Relaxed structures from a DFT study of these cases:
- a layer of atomic H on the stepped Mo(321) surface; 14.4 H atoms/nm²
- subsurface interstitial H under the stepped Mo(321) surface
- inward diffusion of H at the stepped Mo(321) surface
- outward diffusion of H at the stepped Mo(321) surface
- the transition state for diffusion of H into the stepped Mo(321) surface

They can include metastable forms, forms that only their symmetry keeps from distorting, and reference structures, such as a clean host or a free molecule. Many lattices were held, and may come from another functional. Learned potentials proposed many of the starting structures, and made any amorphous part.

A slab (8 H and 39 Mo atoms), relaxed in rev-vdW-DF2 with the first 12 atoms held:
47
Lattice="8.1806 0 0 -3.6358 6.802 0 0 0 23.6" pbc="T T F"
Mo 0.909 1.943 5.5
Mo 3.636 1.943 5.5
Mo 6.363 1.943 5.5
Mo 0 4.373 6.341
Mo 2.727 4.373 6.341
Mo 5.454 4.373 6.341
Mo 0 0 7.183
Mo 2.727 0 7.183
Mo 5.454 0 7.183
Mo -0.909 2.429 8.025
Mo 1.818 2.429 8.025
Mo 4.545 2.429 8.025
Mo -1.846 4.843 8.812
Mo 0.877 4.846 8.811
Mo 3.606 4.843 8.81
Mo 0.881 0.462 9.685
Mo 3.608 0.469 9.688
Mo 6.337 0.466 9.687
Mo -0.009 2.911 10.535
Mo 2.719 2.914 10.525
Mo 5.44 2.911 10.528
Mo -0.907 5.35 11.394
Mo 1.82 5.342 11.379
Mo 4.551 5.341 11.386
Mo 1.825 0.964 12.228
Mo 4.555 0.965 12.216
Mo 7.281 0.952 12.218
Mo 0.893 3.385 13.017
Mo 3.633 3.384 13.044
Mo 6.365 3.377 13.054
Mo -0.003 5.777 13.928
Mo 2.722 5.785 13.916
Mo -2.749 5.771 13.953
Mo -0.03 1.429 14.689
Mo 2.687 1.449 14.659
Mo 5.391 1.425 14.709
H 6.729 0.242 15.44
H 1.298 0.307 15.439
Mo 4.441 3.787 15.429
H 3.978 0.33 15.486
Mo -0.977 3.768 15.483
Mo 1.793 3.798 15.459
H 0.325 5.029 15.942
H -2.357 5.065 15.876
H 0.323 2.629 16.278
H 5.777 2.633 16.272
H 3.137 4.016 16.775

A slab (8 H and 39 Mo atoms), relaxed in rev-vdW-DF2 with the first 12 atoms held:
47
Lattice="8.1806 0 0 -3.6358 6.802 0 0 0 23.6" pbc="T T F"
Mo 0.909 1.943 5.5
Mo 3.636 1.943 5.5
Mo 6.363 1.943 5.5
Mo 0 4.373 6.341
Mo 2.727 4.373 6.341
Mo 5.454 4.373 6.341
Mo 0 0 7.183
Mo 2.727 0 7.183
Mo 5.454 0 7.183
Mo -0.909 2.429 8.025
Mo 1.818 2.429 8.025
Mo 4.545 2.429 8.025
Mo -1.85 4.843 8.813
Mo 0.877 4.842 8.807
Mo 3.603 4.841 8.81
Mo 0.883 0.465 9.685
Mo 3.608 0.467 9.687
Mo 6.337 0.462 9.689
Mo -0.009 2.911 10.53
Mo 2.713 2.91 10.533
Mo 5.444 2.912 10.533
Mo -0.912 5.344 11.39
Mo 1.814 5.341 11.395
Mo 4.54 5.342 11.397
Mo 1.81 0.962 12.231
Mo 4.54 0.962 12.224
Mo 7.266 0.964 12.219
Mo 0.874 3.374 13.047
Mo 3.595 3.386 13.035
Mo 6.324 3.374 13.028
Mo -2.774 5.767 13.924
Mo -0.053 5.771 13.927
Mo 2.676 5.812 13.943
Mo 5.367 1.45 14.639
Mo 2.622 1.438 14.697
Mo -0.123 1.492 14.666
H -1.294 6.379 15.276
H 4.205 5.829 15.392
H 1.499 5.854 15.425
Mo -1.034 3.811 15.501
Mo 1.658 3.844 15.534
Mo 4.411 3.812 15.508
H 1.376 1.937 16.046
H 4.124 1.9 16.017
H 3.069 4.04 16.806
H 5.794 4 16.798
H 0.32 4.089 16.826

A slab (8 H and 39 Mo atoms), relaxed in rev-vdW-DF2 with the first 12 atoms held:
47
Lattice="8.1806 0 0 -3.6358 6.802 0 0 0 23.6" pbc="T T F"
Mo 0.909 1.943 5.5
Mo 3.636 1.943 5.5
Mo 6.363 1.943 5.5
Mo 0 4.373 6.341
Mo 2.727 4.373 6.341
Mo 5.454 4.373 6.341
Mo 0 0 7.183
Mo 2.727 0 7.183
Mo 5.454 0 7.183
Mo -0.909 2.429 8.025
Mo 1.818 2.429 8.025
Mo 4.545 2.429 8.025
Mo -1.849 4.843 8.81
Mo 0.877 4.843 8.811
Mo 3.601 4.841 8.812
Mo 0.881 0.464 9.687
Mo 3.609 0.466 9.687
Mo 6.336 0.465 9.688
Mo -0.011 2.91 10.533
Mo 2.715 2.914 10.53
Mo 5.441 2.909 10.531
Mo -0.915 5.341 11.385
Mo 1.809 5.344 11.393
Mo 4.54 5.343 11.393
Mo 1.812 0.963 12.223
Mo 4.537 0.964 12.227
Mo 7.259 0.966 12.225
Mo 0.876 3.383 13.036
Mo 3.598 3.379 13.036
Mo 6.331 3.368 13.044
Mo -2.787 5.809 13.902
Mo -0.05 5.798 13.93
Mo 2.651 5.796 13.934
Mo -0.114 1.432 14.702
Mo 2.634 1.463 14.687
Mo 5.357 1.467 14.677
H 4.174 6.28 15.3
H -1.184 5.962 15.424
Mo 1.681 3.819 15.491
Mo -1.054 3.904 15.501
Mo 4.378 3.867 15.493
H 1.336 1.805 16.028
H 4.081 1.933 16.021
H 6.809 1.982 16.015
H 0.34 4.106 16.78
H 3.046 4.204 16.767
H 5.771 4.186 16.769

A slab (8 H and 39 Mo atoms), relaxed in rev-vdW-DF2 with the first 12 atoms held:
47
Lattice="8.1806 0 0 -3.6358 6.802 0 0 0 23.6" pbc="T T F"
Mo 0.909 1.943 5.5
Mo 3.636 1.943 5.5
Mo 6.363 1.943 5.5
Mo 0 4.373 6.341
Mo 2.727 4.373 6.341
Mo 5.454 4.373 6.341
Mo 0 0 7.183
Mo 2.727 0 7.183
Mo 5.454 0 7.183
Mo -0.909 2.429 8.025
Mo 1.818 2.429 8.025
Mo 4.545 2.429 8.025
Mo -1.851 4.841 8.815
Mo 0.878 4.846 8.809
Mo 3.606 4.844 8.809
Mo 0.881 0.465 9.69
Mo 3.611 0.467 9.68
Mo 6.333 0.466 9.691
Mo -0.008 2.91 10.534
Mo 2.719 2.913 10.531
Mo 5.441 2.908 10.53
Mo -0.911 5.341 11.377
Mo 1.815 5.343 11.387
Mo 4.54 5.342 11.39
Mo 1.827 0.96 12.21
Mo 4.548 0.965 12.239
Mo 7.271 0.971 12.233
Mo 0.888 3.375 13.034
Mo 3.628 3.384 13.035
Mo 6.332 3.4 13.04
Mo -2.787 5.798 13.925
Mo -0.035 5.768 13.913
Mo 2.699 5.781 13.964
Mo -0.045 1.487 14.613
Mo 5.364 1.411 14.713
Mo 2.647 1.465 14.694
H 1.191 0.305 15.452
Mo 1.765 3.822 15.494
Mo 4.459 3.803 15.506
Mo -0.993 3.908 15.512
H 2.109 6.549 15.579
H -0.501 5.708 15.729
H 6.818 2.012 15.945
H 4.091 1.802 16.068
H 5.82 4.322 16.738
H 0.397 3.787 16.802
H 3.122 4.091 16.802

A slab (8 H and 39 Mo atoms), relaxed in rev-vdW-DF2 with the first 12 atoms held:
47
Lattice="8.1806 0 0 -3.6358 6.802 0 0 0 23.6" pbc="T T F"
Mo 0.909 1.943 5.5
Mo 3.636 1.943 5.5
Mo 6.363 1.943 5.5
Mo 0 4.373 6.341
Mo 2.727 4.373 6.341
Mo 5.454 4.373 6.341
Mo 0 0 7.183
Mo 2.727 0 7.183
Mo 5.454 0 7.183
Mo -0.909 2.429 8.025
Mo 1.818 2.429 8.025
Mo 4.545 2.429 8.025
Mo -1.848 4.841 8.807
Mo 0.878 4.845 8.81
Mo 3.603 4.841 8.808
Mo 0.883 0.462 9.691
Mo 3.61 0.467 9.687
Mo 6.338 0.47 9.68
Mo -0.008 2.916 10.533
Mo 2.717 2.914 10.53
Mo 5.441 2.906 10.534
Mo -0.911 5.344 11.386
Mo 4.548 5.338 11.389
Mo 1.814 5.35 11.384
Mo 1.816 0.968 12.223
Mo 4.547 0.963 12.226
Mo 7.28 0.961 12.23
Mo 0.89 3.398 12.997
Mo 3.61 3.389 13.045
Mo 6.34 3.369 13.052
Mo 2.674 5.749 13.946
Mo -2.753 5.811 13.925
Mo -0.028 5.813 13.916
Mo -0.148 1.309 14.666
Mo 2.675 1.52 14.653
Mo 5.366 1.476 14.694
H 0.429 3.027 14.854
H -1.155 5.907 15.437
H 4.249 6.221 15.358
Mo -1.029 3.928 15.533
Mo 4.45 3.865 15.54
Mo 1.828 3.949 15.557
H 6.814 1.956 16.01
H 4.103 1.92 16.05
H 0.393 4.155 16.798
H 5.837 4.288 16.794
H 3.16 4.185 16.872

A slab (8 H and 39 Mo atoms), relaxed in rev-vdW-DF2 with the first 12 atoms held:
47
Lattice="8.1806 0 0 -3.6358 6.802 0 0 0 23.6" pbc="T T F"
Mo 0.909 1.943 5.5
Mo 3.636 1.943 5.5
Mo 6.363 1.943 5.5
Mo 0 4.373 6.341
Mo 2.727 4.373 6.341
Mo 5.454 4.373 6.341
Mo 0 0 7.183
Mo 2.727 0 7.183
Mo 5.454 0 7.183
Mo -0.909 2.429 8.025
Mo 1.818 2.429 8.025
Mo 4.545 2.429 8.025
Mo -1.849 4.841 8.807
Mo 0.878 4.845 8.81
Mo 3.603 4.842 8.81
Mo 0.883 0.463 9.69
Mo 3.612 0.463 9.688
Mo 6.337 0.469 9.69
Mo -0.006 2.914 10.538
Mo 2.72 2.914 10.528
Mo 5.441 2.906 10.537
Mo -0.908 5.337 11.379
Mo 1.815 5.348 11.395
Mo 4.55 5.347 11.383
Mo 1.824 0.977 12.192
Mo 4.552 0.97 12.237
Mo 7.278 0.965 12.224
Mo 0.878 3.376 13.031
Mo 3.597 3.387 13.049
Mo 6.336 3.38 13.053
H 2.222 0.098 13.878
Mo -2.819 5.743 13.92
Mo 2.675 5.793 13.937
Mo 0.028 5.735 13.983
Mo -0.071 1.465 14.635
Mo 5.4 1.462 14.675
Mo 2.699 1.645 14.724
H 4.271 5.905 15.453
Mo -0.968 3.871 15.553
Mo 1.759 3.858 15.557
Mo 4.437 3.902 15.572
H -0.531 5.688 15.771
H 6.844 1.943 15.977
H 4.177 1.945 16.076
H 5.85 4.164 16.825
H 0.39 3.749 16.865
H 3.107 4.187 16.872

A slab (8 H and 39 Mo atoms), relaxed in rev-vdW-DF2 with the first 12 atoms held:
47
Lattice="8.1806 0 0 -3.6358 6.802 0 0 0 23.6" pbc="T T F"
Mo 0.909 1.943 5.5
Mo 3.636 1.943 5.5
Mo 6.363 1.943 5.5
Mo 0 4.373 6.341
Mo 2.727 4.373 6.341
Mo 5.454 4.373 6.341
Mo 0 0 7.183
Mo 2.727 0 7.183
Mo 5.454 0 7.183
Mo -0.909 2.429 8.025
Mo 1.818 2.429 8.025
Mo 4.545 2.429 8.025
Mo -1.848 4.841 8.811
Mo 0.879 4.846 8.815
Mo 3.604 4.843 8.809
Mo 0.881 0.46 9.684
Mo 3.616 0.465 9.681
Mo 6.336 0.471 9.683
Mo -0.006 2.916 10.531
Mo 2.72 2.917 10.531
Mo 5.442 2.91 10.538
Mo -0.909 5.334 11.39
Mo 4.547 5.339 11.399
Mo 1.819 5.35 11.385
Mo 1.871 0.935 12.182
Mo 7.237 0.944 12.214
Mo 4.544 0.965 12.233
Mo 0.882 3.444 13.04
Mo 3.599 3.39 13.046
Mo 6.326 3.37 13.065
H 0.505 1.622 13.173
Mo -0.04 5.794 13.924
Mo 2.653 5.771 13.949
Mo -2.781 5.805 13.975
Mo 2.638 1.519 14.665
Mo 5.351 1.465 14.696
Mo -0.17 1.415 14.818
H -1.25 5.866 15.39
H 4.21 6.192 15.405
Mo -1.032 3.84 15.535
Mo 1.7 3.839 15.515
Mo 4.394 3.882 15.535
H 4.054 1.912 16.023
H 6.811 1.916 16.158
H 5.792 4.049 16.826
H 0.352 4.071 16.812
H 3.063 4.132 16.827

A slab (8 H and 39 Mo atoms), relaxed in rev-vdW-DF2 with the first 12 atoms held:
47
Lattice="8.1806 0 0 -3.6358 6.802 0 0 0 23.6" pbc="T T F"
Mo 0.909 1.943 5.5
Mo 3.636 1.943 5.5
Mo 6.363 1.943 5.5
Mo 0 4.373 6.341
Mo 2.727 4.373 6.341
Mo 5.454 4.373 6.341
Mo 0 0 7.183
Mo 2.727 0 7.183
Mo 5.454 0 7.183
Mo -0.909 2.429 8.025
Mo 1.818 2.429 8.025
Mo 4.545 2.429 8.025
Mo -1.847 4.843 8.809
Mo 0.879 4.843 8.813
Mo 3.606 4.841 8.806
Mo 0.885 0.458 9.687
Mo 3.609 0.468 9.689
Mo 6.336 0.469 9.692
Mo -0.007 2.913 10.537
Mo 2.72 2.908 10.529
Mo 5.444 2.915 10.535
Mo -0.908 5.347 11.391
Mo 1.822 5.34 11.372
Mo 4.547 5.343 11.395
Mo 7.285 0.949 12.21
Mo 1.806 0.969 12.231
Mo 4.547 0.963 12.229
Mo 0.879 3.382 13.028
Mo 3.599 3.394 13.034
Mo 6.335 3.364 13.053
Mo -0.02 5.78 13.878
Mo 2.663 5.764 13.921
Mo -2.737 5.791 13.973
Mo 2.646 1.505 14.646
Mo 5.374 1.467 14.617
Mo -0.064 1.474 14.739
H -1.239 5.796 15.328
H 6.625 0.256 15.382
Mo 1.749 3.86 15.492
Mo 4.45 3.862 15.545
Mo -0.965 3.769 15.553
H 4.687 5.757 15.675
H 4.11 1.945 15.991
H -0.609 2.139 16.404
H 0.404 4.316 16.741
H 5.836 3.823 16.844
H 3.1 4.172 16.81

A slab (8 H and 39 Mo atoms), relaxed in rev-vdW-DF2 with the first 12 atoms held:
47
Lattice="8.1806 0 0 -3.6358 6.802 0 0 0 23.6" pbc="T T F"
Mo 0.909 1.943 5.5
Mo 3.636 1.943 5.5
Mo 6.363 1.943 5.5
Mo 0 4.373 6.341
Mo 2.727 4.373 6.341
Mo 5.454 4.373 6.341
Mo 0 0 7.183
Mo 2.727 0 7.183
Mo 5.454 0 7.183
Mo -0.909 2.429 8.025
Mo 1.818 2.429 8.025
Mo 4.545 2.429 8.025
Mo -1.841 4.849 8.742
Mo 0.88 4.844 8.822
Mo 3.591 4.837 8.807
Mo 0.878 0.479 9.7
Mo 3.606 0.462 9.693
Mo 6.335 0.46 9.695
Mo 0 2.909 10.547
Mo 2.718 2.912 10.547
H -2.29 4.635 10.523
Mo 5.427 2.844 10.553
Mo 1.811 5.349 11.412
Mo -0.863 5.37 11.45
Mo 4.49 5.375 11.461
Mo 1.813 0.977 12.241
Mo 4.542 0.956 12.262
Mo 7.273 0.972 12.255
Mo 0.874 3.382 13.062
Mo 3.596 3.381 13.077
Mo 6.324 3.374 13.088
Mo -2.765 5.824 13.98
Mo -0.029 5.796 13.959
Mo 2.663 5.781 13.969
Mo -0.08 1.453 14.668
Mo 2.652 1.499 14.68
Mo 5.379 1.45 14.699
H -1.232 5.852 15.434
H 4.207 5.88 15.443
Mo -1.029 3.847 15.54
Mo 1.696 3.84 15.532
Mo 4.382 3.869 15.562
H 6.856 1.927 16.036
H 4.114 1.947 16.051
H 0.352 4.011 16.835
H 5.799 4.044 16.832
H 3.055 4.092 16.86

A slab (8 H and 39 Mo atoms), relaxed in rev-vdW-DF2 with the first 12 atoms held:
47
Lattice="8.1806 0 0 -3.6358 6.802 0 0 0 23.6" pbc="T T F"
Mo 0.909 1.943 5.5
Mo 3.636 1.943 5.5
Mo 6.363 1.943 5.5
Mo 0 4.373 6.341
Mo 2.727 4.373 6.341
Mo 5.454 4.373 6.341
Mo 0 0 7.183
Mo 2.727 0 7.183
Mo 5.454 0 7.183
Mo -0.909 2.429 8.025
Mo 1.818 2.429 8.025
Mo 4.545 2.429 8.025
Mo -1.839 4.849 8.813
Mo 0.873 4.842 8.819
Mo 3.583 4.868 8.754
Mo 0.88 0.46 9.698
Mo 3.613 0.465 9.699
Mo 6.342 0.463 9.699
H 4.088 4.046 10.338
Mo -0.002 2.911 10.55
Mo 2.675 2.874 10.552
Mo 5.493 2.87 10.561
Mo -0.904 5.345 11.409
Mo 1.811 5.354 11.417
Mo 4.57 5.404 11.481
Mo 1.823 0.97 12.252
Mo 4.549 0.959 12.256
Mo 7.28 0.974 12.256
Mo 0.879 3.386 13.065
Mo 3.605 3.38 13.1
Mo 6.33 3.384 13.072
Mo -0.026 5.789 13.947
Mo -2.761 5.831 13.992
Mo 2.667 5.786 13.975
Mo 5.385 1.44 14.692
Mo -0.066 1.473 14.665
Mo 2.658 1.498 14.688
H -1.211 5.861 15.428
Mo -1.018 3.853 15.54
Mo 1.699 3.852 15.541
H 4.204 5.838 15.456
Mo 4.384 3.856 15.569
H 6.852 1.932 16.024
H 4.131 1.921 16.058
H 0.352 4.021 16.846
H 5.814 4.079 16.825
H 3.064 4.057 16.874

A slab (8 H and 39 Mo atoms), relaxed in rev-vdW-DF2 with the first 12 atoms held:
47
Lattice="8.1806 0 0 -3.6358 6.802 0 0 0 23.6" pbc="T T F"
Mo 0.909 1.943 5.5
Mo 3.636 1.943 5.5
Mo 6.363 1.943 5.5
Mo 0 4.373 6.341
Mo 2.727 4.373 6.341
Mo 5.454 4.373 6.341
Mo 0 0 7.183
Mo 2.727 0 7.183
Mo 5.454 0 7.183
Mo -0.909 2.429 8.025
Mo 1.818 2.429 8.025
Mo 4.545 2.429 8.025
Mo 0.878 4.841 8.816
Mo 3.602 4.845 8.805
Mo -1.843 4.851 8.807
Mo 0.887 0.458 9.693
Mo 3.611 0.465 9.692
Mo 6.337 0.452 9.682
Mo 0.006 2.915 10.54
Mo 2.719 2.91 10.539
Mo 5.422 2.948 10.474
Mo -0.905 5.337 11.404
Mo 1.824 5.339 11.407
Mo 4.557 5.333 11.41
H 5.941 2.036 11.957
Mo 1.829 0.958 12.24
Mo 4.506 0.921 12.259
Mo 7.344 0.908 12.261
Mo -1.825 3.418 13.116
Mo 0.881 3.37 13.055
Mo 3.603 3.378 13.071
Mo -2.759 5.81 13.982
Mo -0.028 5.78 13.959
Mo 2.665 5.761 13.96
Mo -0.072 1.438 14.672
Mo 5.376 1.425 14.71
Mo 2.649 1.485 14.689
H -1.223 5.838 15.437
H 4.216 5.846 15.446
Mo 1.706 3.833 15.524
Mo -1.035 3.83 15.553
Mo 4.39 3.844 15.567
H 6.852 1.896 16.04
H 4.13 1.898 16.064
H 0.376 3.994 16.83
H 5.794 4.054 16.844
H 3.06 4.048 16.863

A slab (8 H and 39 Mo atoms), relaxed in rev-vdW-DF2 with the first 12 atoms held:
47
Lattice="8.1806 0 0 -3.6358 6.802 0 0 0 23.6" pbc="T T F"
Mo 0.909 1.943 5.5
Mo 3.636 1.943 5.5
Mo 6.363 1.943 5.5
Mo 0 4.373 6.341
Mo 2.727 4.373 6.341
Mo 5.454 4.373 6.341
Mo 0 0 7.183
Mo 2.727 0 7.183
Mo 5.454 0 7.183
Mo -0.909 2.429 8.025
Mo 1.818 2.429 8.025
Mo 4.545 2.429 8.025
Mo 3.612 4.848 8.744
Mo -1.848 4.842 8.819
Mo 0.865 4.84 8.81
Mo 0.878 0.457 9.695
Mo 3.607 0.459 9.694
Mo 6.332 0.485 9.698
Mo 2.704 2.849 10.548
Mo 5.447 2.905 10.547
H 3.179 4.637 10.525
Mo -0.009 2.912 10.55
Mo -0.914 5.345 11.412
Mo 1.763 5.375 11.451
Mo 4.595 5.374 11.462
Mo 1.816 0.961 12.249
Mo 7.269 0.971 12.248
Mo 4.54 0.972 12.262
Mo 0.87 3.377 13.063
Mo 3.593 3.381 13.095
Mo 6.323 3.381 13.069
Mo -2.768 5.828 13.986
Mo -0.04 5.788 13.956
Mo 2.656 5.784 13.972
Mo 5.371 1.444 14.692
Mo -0.076 1.463 14.659
Mo 2.647 1.497 14.689
H -1.226 5.849 15.438
Mo -1.029 3.849 15.538
Mo 1.688 3.849 15.539
H 4.208 5.852 15.457
Mo 4.376 3.862 15.565
H 6.848 1.925 16.019
H 4.116 1.93 16.058
H 0.341 4.017 16.844
H 5.801 4.06 16.828
H 3.051 4.079 16.866

A slab (8 H and 39 Mo atoms), relaxed in rev-vdW-DF2 with the first 12 atoms held:
47
Lattice="8.1806 0 0 -3.6358 6.802 0 0 0 23.6" pbc="T T F"
Mo 0.909 1.943 5.5
Mo 3.636 1.943 5.5
Mo 6.363 1.943 5.5
Mo 0 4.373 6.341
Mo 2.727 4.373 6.341
Mo 5.454 4.373 6.341
Mo 0 0 7.183
Mo 2.727 0 7.183
Mo 5.454 0 7.183
Mo -0.909 2.429 8.025
Mo 1.818 2.429 8.025
Mo 4.545 2.429 8.025
Mo -1.849 4.841 8.809
Mo 0.879 4.844 8.812
Mo 3.604 4.842 8.806
Mo 0.883 0.463 9.688
Mo 3.609 0.466 9.686
Mo 6.336 0.468 9.688
Mo -0.007 2.912 10.532
Mo 2.72 2.912 10.53
Mo 5.439 2.912 10.533
Mo -0.908 5.341 11.384
Mo 1.816 5.343 11.385
Mo 4.542 5.348 11.39
Mo 1.82 0.965 12.227
Mo 4.546 0.963 12.225
Mo 7.273 0.958 12.223
Mo 0.871 3.373 13.03
Mo 6.329 3.38 13.03
Mo 3.6 3.374 13.05
Mo -2.758 5.817 13.936
Mo -0.043 5.763 13.909
Mo 2.676 5.764 13.912
Mo -0.08 1.435 14.652
Mo 2.647 1.528 14.671
Mo 5.384 1.457 14.706
H 4.068 0.204 15.298
H -1.294 5.68 15.344
H 4.244 5.941 15.411
Mo -1.03 3.755 15.513
Mo 1.709 3.833 15.504
Mo 4.392 3.913 15.532
H 6.903 1.856 16.074
H 4.184 2.088 16.057
H 5.81 4.009 16.809
H 0.347 4.064 16.788
H 3.06 4.198 16.815

A slab (8 H and 39 Mo atoms), relaxed in rev-vdW-DF2 with the first 12 atoms held:
47
Lattice="8.1806 0 0 -3.6358 6.802 0 0 0 23.6" pbc="T T F"
Mo 0.909 1.943 5.5
Mo 3.636 1.943 5.5
Mo 6.363 1.943 5.5
Mo 0 4.373 6.341
Mo 2.727 4.373 6.341
Mo 5.454 4.373 6.341
Mo 0 0 7.183
Mo 2.727 0 7.183
Mo 5.454 0 7.183
Mo -0.909 2.429 8.025
Mo 1.818 2.429 8.025
Mo 4.545 2.429 8.025
Mo -1.848 4.843 8.81
Mo 0.879 4.845 8.811
Mo 3.604 4.843 8.807
Mo 0.884 0.462 9.688
Mo 3.609 0.467 9.692
Mo 6.339 0.466 9.689
Mo -0.006 2.913 10.534
Mo 2.721 2.917 10.528
Mo 5.442 2.909 10.535
Mo -0.905 5.341 11.388
Mo 1.819 5.344 11.385
Mo 4.548 5.349 11.395
Mo 1.826 0.974 12.19
Mo 4.547 0.961 12.233
Mo 7.272 0.958 12.216
Mo 0.881 3.396 13.036
Mo 3.595 3.374 13.047
Mo 6.33 3.368 13.031
Mo -2.788 5.706 13.937
Mo -0.007 5.776 13.909
Mo 2.666 5.785 13.944
H 1.364 0.643 14.056
Mo -0.131 1.523 14.675
Mo 5.403 1.452 14.689
Mo 2.752 1.591 14.71
H -1.183 5.783 15.397
H 4.22 5.834 15.418
Mo -0.995 3.835 15.55
Mo 1.727 3.881 15.535
Mo 4.411 3.847 15.572
H 4.178 1.895 16.096
H 6.86 1.931 16.069
H 0.374 4.104 16.833
H 5.825 4.06 16.839
H 3.08 4.075 16.871

A slab (8 H and 39 Mo atoms), relaxed in rev-vdW-DF2 with the first 12 atoms held:
47
Lattice="8.1806 0 0 -3.6358 6.802 0 0 0 23.6" pbc="T T F"
Mo 0.909 1.943 5.5
Mo 3.636 1.943 5.5
Mo 6.363 1.943 5.5
Mo 0 4.373 6.341
Mo 2.727 4.373 6.341
Mo 5.454 4.373 6.341
Mo 0 0 7.183
Mo 2.727 0 7.183
Mo 5.454 0 7.183
Mo -0.909 2.429 8.025
Mo 1.818 2.429 8.025
Mo 4.545 2.429 8.025
Mo -1.849 4.842 8.813
Mo 0.879 4.844 8.807
Mo 3.603 4.842 8.811
Mo 0.882 0.464 9.689
Mo 3.609 0.465 9.687
Mo 6.336 0.464 9.689
Mo -0.006 2.911 10.536
Mo 2.718 2.918 10.529
Mo 5.441 2.906 10.531
Mo -0.91 5.34 11.378
Mo 1.809 5.349 11.392
Mo 4.548 5.347 11.396
Mo 1.829 0.962 12.214
Mo 4.545 0.958 12.231
Mo 7.273 0.968 12.223
Mo 0.878 3.373 13.036
Mo 3.613 3.385 13.03
Mo 6.324 3.385 13.047
Mo -2.767 5.791 13.909
Mo 2.675 5.778 13.935
Mo -0.024 5.774 13.953
Mo -0.068 1.475 14.625
Mo 5.396 1.433 14.673
Mo 2.668 1.491 14.68
H 4.139 5.692 15.341
H 1.279 0.371 15.417
Mo 1.733 3.816 15.504
Mo 4.406 3.777 15.539
Mo -0.99 3.885 15.529
H -0.561 5.706 15.745
H 6.831 1.967 15.968
H 4.178 1.876 16.083
H 0.381 3.78 16.827
H 3.087 3.997 16.844
H 5.807 4.22 16.767

A slab (8 H and 39 Mo atoms), relaxed in rev-vdW-DF2 with the first 12 atoms held:
47
Lattice="8.1806 0 0 -3.6358 6.802 0 0 0 23.6" pbc="T T F"
Mo 0.909 1.943 5.5
Mo 3.636 1.943 5.5
Mo 6.363 1.943 5.5
Mo 0 4.373 6.341
Mo 2.727 4.373 6.341
Mo 5.454 4.373 6.341
Mo 0 0 7.183
Mo 2.727 0 7.183
Mo 5.454 0 7.183
Mo -0.909 2.429 8.025
Mo 1.818 2.429 8.025
Mo 4.545 2.429 8.025
Mo -1.849 4.842 8.809
Mo 0.876 4.844 8.812
Mo 3.601 4.843 8.798
Mo 0.886 0.464 9.685
Mo 3.613 0.461 9.688
Mo 6.34 0.474 9.694
Mo -0.008 2.915 10.544
Mo 2.702 2.859 10.498
Mo 5.453 2.905 10.546
Mo -0.908 5.348 11.404
Mo 1.77 5.386 11.405
Mo 4.611 5.399 11.405
H 3.199 4.241 11.59
Mo 1.829 0.975 12.244
Mo 7.275 0.968 12.241
Mo 4.543 0.971 12.253
Mo 0.871 3.375 13.059
Mo 6.331 3.386 13.062
Mo 3.62 3.35 13.154
Mo -2.773 5.817 13.97
Mo -0.035 5.79 13.954
Mo 2.652 5.805 13.971
Mo 5.38 1.423 14.701
Mo -0.071 1.46 14.656
Mo 2.644 1.474 14.706
H -1.223 5.854 15.43
Mo -1.019 3.845 15.527
Mo 1.687 3.854 15.539
H 4.213 5.88 15.45
Mo 4.369 3.879 15.572
H 6.851 1.923 16.015
H 4.12 1.936 16.055
H 0.341 4.005 16.844
H 5.822 4.045 16.819
H 3.04 4.07 16.874

A slab (8 H and 39 Mo atoms), relaxed in rev-vdW-DF2 with the first 12 atoms held:
47
Lattice="8.1806 0 0 -3.6358 6.802 0 0 0 23.6" pbc="T T F"
Mo 0.909 1.943 5.5
Mo 3.636 1.943 5.5
Mo 6.363 1.943 5.5
Mo 0 4.373 6.341
Mo 2.727 4.373 6.341
Mo 5.454 4.373 6.341
Mo 0 0 7.183
Mo 2.727 0 7.183
Mo 5.454 0 7.183
Mo -0.909 2.429 8.025
Mo 1.818 2.429 8.025
Mo 4.545 2.429 8.025
Mo -1.846 4.839 8.805
Mo 0.877 4.843 8.807
Mo 3.603 4.84 8.804
Mo 0.889 0.471 9.684
Mo 3.609 0.463 9.688
Mo 6.338 0.467 9.688
Mo -0.008 2.906 10.539
Mo 2.718 2.904 10.529
Mo 5.441 2.898 10.538
Mo 4.605 5.351 11.349
Mo -0.911 5.336 11.393
Mo 1.775 5.348 11.371
Mo 4.54 0.949 12.243
Mo 1.815 0.962 12.229
Mo 7.27 0.971 12.235
H 3.205 5.06 12.517
Mo 3.601 3.322 13.092
Mo 0.861 3.371 13.06
Mo 6.317 3.381 13.05
Mo -0.054 5.782 13.949
Mo -2.78 5.802 13.957
Mo 2.606 5.825 14.058
Mo 5.363 1.437 14.701
Mo -0.089 1.45 14.653
Mo 2.627 1.459 14.688
H -1.258 5.867 15.41
H 4.208 5.865 15.448
Mo -1.04 3.836 15.528
Mo 1.673 3.834 15.539
Mo 4.36 3.855 15.558
H 6.84 1.926 16.017
H 4.104 1.935 16.053
H 0.327 4.035 16.836
H 5.79 4.048 16.818
H 3.037 4.023 16.869
